Relaxed structures: R-3m NaLuS2(10-14) on P4mm BaTiO3(100)

1 cell of NaLuS2(10-14) on 2 of BaTiO3(100), with [1-210] along [010]; the film is strained by +2.9% and +2.0% in the plane and −0.8% along its normal. The learned potential PET-MAD placed the film on the substrate, for up to three pairs of terminations. DFT then relaxed up to 6 Å on each side of the interface, with the rest of the substrate held and the rest of the film rigid, and the same atoms of each slab alone.

The interface (10 Ba, 7 Lu, 7 Na, 30 O, 14 S and 10 Ti atoms), relaxed in r2SCAN+rVV10:
78
Lattice="3.9762 0 0 0 8.0758 0 0 0 50.4" pbc="T T F"
Ba 0.01 0.02 6.921
O 1.981 1.968 6.875
Ba 0.01 4.058 6.921
O 1.981 6.006 6.875
O 3.968 1.98 8.786
Ti 2.004 2.074 8.768
O 1.986 3.969 8.778
O 3.968 6.018 8.786
Ti 2.004 6.112 8.768
O 1.986 8.007 8.778
Ba 0.004 0.014 10.826
O 1.986 1.972 10.816
Ba 0.004 4.052 10.826
O 1.986 6.01 10.816
O 0 1.974 12.786
Ti 1.988 2.087 12.786
O 1.988 3.953 12.786
O 0 6.012 12.786
Ti 1.988 6.125 12.786
O 1.988 7.991 12.786
Ba 0 0.013 14.774
O 1.988 1.974 14.774
Ba 0 4.051 14.774
O 1.988 6.012 14.774
O 0 1.974 16.762
Ti 1.988 2.087 16.762
O 1.988 3.953 16.762
O 0 6.012 16.762
Ti 1.988 6.125 16.762
O 1.988 7.991 16.762
Ba 0 0.013 18.75
O 1.988 1.974 18.75
Ba 0 4.051 18.75
O 1.988 6.012 18.75
O 3.954 1.986 20.737
O 1.991 3.957 20.744
O 0.031 6.002 20.747
Ti 1.936 6.127 20.728
O 1.989 7.975 20.737
Ti 2.031 2.106 20.75
Ba 3.966 0.03 22.707
O 1.982 1.968 22.712
O 2.008 6.004 22.735
Ba 3.975 4.047 22.751
Ti 2 2.133 24.747
O 1.996 3.95 24.699
Ti 1.915 6.115 24.686
O 0.043 6.166 24.746
O 0.003 1.804 24.772
O 2.015 7.983 24.784
Lu 3.969 0.004 26.437
Na 0.012 3.999 26.916
S 1.987 1.788 27.09
S 2.024 6.148 27.088
S 0.016 8.018 29.431
Lu 2.005 6.253 29.723
Na 2.007 2.132 29.773
S 0.018 4.37 29.789
Na 0.018 0.284 32.435
Lu 0.018 4.318 32.434
S 2.007 6.184 32.356
S 2.005 2.454 32.513
S 0.019 4.26 35.099
Lu 2.006 2.393 35.177
Na 2.006 6.435 35.177
S 0.017 0.529 35.256
S 2.007 2.335 37.841
Lu 0.018 0.469 37.92
Na 0.018 4.51 37.92
S 2.005 6.681 37.998
S 0.018 0.408 40.594
Na 2.005 2.571 40.695
S 0.017 4.772 40.672
Lu 2.006 6.654 40.682
Lu 0.018 4.598 43.227
S 2.008 6.483 43.337
Na 0.021 0.701 43.432
S 2.006 2.882 43.527

The strained slab of R-3m NaLuS2(10-14) alone (7 Lu, 7 Na and 14 S atoms), relaxed in r2SCAN+rVV10:
28
Lattice="3.9762 0 0 0 8.0758 0 0 0 30.24" pbc="T T F"
S 2.004 1.898 6.777
Na 0.014 4.081 6.86
S 2.005 6.396 6.958
Lu 0.016 0.185 7.081
S 0.017 0.014 9.628
Na 2.005 2.23 9.604
Lu 2.005 6.222 9.62
S 0.017 4.404 9.707
S 2.006 6.196 12.299
Na 0.017 0.295 12.378
Lu 0.017 4.33 12.378
S 2.004 2.466 12.457
S 0.018 4.271 15.042
Lu 2.005 2.405 15.121
Na 2.005 6.446 15.121
S 0.016 0.541 15.199
S 2.006 2.346 17.785
Lu 0.017 0.48 17.863
Na 0.017 4.521 17.864
S 2.004 6.692 17.942
S 0.017 0.42 20.538
Na 2.004 2.583 20.638
S 0.016 4.783 20.616
Lu 2.005 6.666 20.625
Lu 0.017 4.609 23.17
S 2.007 6.494 23.281
Na 0.02 0.712 23.375
S 2.005 2.894 23.47

The interface (10 Ba, 7 Lu, 7 Na, 30 O, 14 S and 10 Ti atoms), relaxed in r2SCAN+rVV10:
78
Lattice="3.9762 0 0 0 8.0758 0 0 0 51.2" pbc="T T F"
O 0.096 1.929 6.884
O 2.035 3.887 6.906
O 0.096 5.967 6.884
O 2.035 7.925 6.906
Ti 1.912 2.096 7.016
Ti 1.912 6.134 7.016
Ba 3.957 0.009 8.816
Ba 3.957 4.047 8.816
O 2.011 1.966 8.896
O 2.011 6.004 8.896
O 0.048 1.962 10.883
Ti 1.919 2.101 10.901
O 2.007 3.935 10.886
O 0.048 6 10.883
Ti 1.919 6.139 10.901
O 2.007 7.973 10.886
Ba 0 0.013 12.869
O 1.988 1.974 12.869
Ba 0 4.051 12.869
O 1.988 6.012 12.869
O 0 1.974 14.857
Ti 1.988 2.087 14.857
O 1.988 3.953 14.857
O 0 6.012 14.857
Ti 1.988 6.125 14.857
O 1.988 7.991 14.857
Ba 0 0.013 16.845
O 1.988 1.974 16.845
Ba 0 4.051 16.845
O 1.988 6.012 16.845
O 0 1.974 18.834
Ti 1.988 2.087 18.834
O 1.988 3.953 18.834
O 0 6.012 18.834
Ti 1.988 6.125 18.834
O 1.988 7.991 18.834
Ba 3.974 0.067 20.833
O 1.989 1.97 20.766
Ba 3.975 3.986 20.827
O 1.991 6.015 20.874
Ti 1.956 6.082 22.746
O 0.003 1.994 22.784
Ti 1.995 2.094 22.925
O 1.998 4.018 22.854
O 0.027 6.002 22.909
O 1.997 7.941 22.856
O 1.99 1.984 24.715
Ba 0.002 4.063 24.823
Ba 0.001 8.051 24.778
O 1.993 6.013 25.326
Lu 1.992 6.085 27.505
S 0.003 7.89 27.731
S 0.003 4.178 27.793
Na 1.99 1.941 27.857
S 1.991 5.974 30.317
Na 0.003 0.065 30.498
Lu 0.003 4.192 30.486
S 1.991 2.322 30.567
S 0.004 4.115 33.135
Lu 1.991 2.249 33.213
Na 1.992 6.29 33.213
S 0.002 0.385 33.292
S 1.992 2.191 35.877
Lu 0.003 0.324 35.956
Na 0.004 4.366 35.956
S 1.99 6.536 36.034
S 0.004 0.266 38.62
Na 1.992 2.441 38.699
Lu 1.991 6.475 38.698
S 0.002 4.611 38.777
S 1.992 6.415 41.373
Na 0.002 0.502 41.473
S 1.99 2.703 41.451
Lu 0.003 4.585 41.461
Lu 1.992 2.529 44.005
S 0.005 4.413 44.116
Na 1.994 6.707 44.211
S 0.003 0.813 44.305
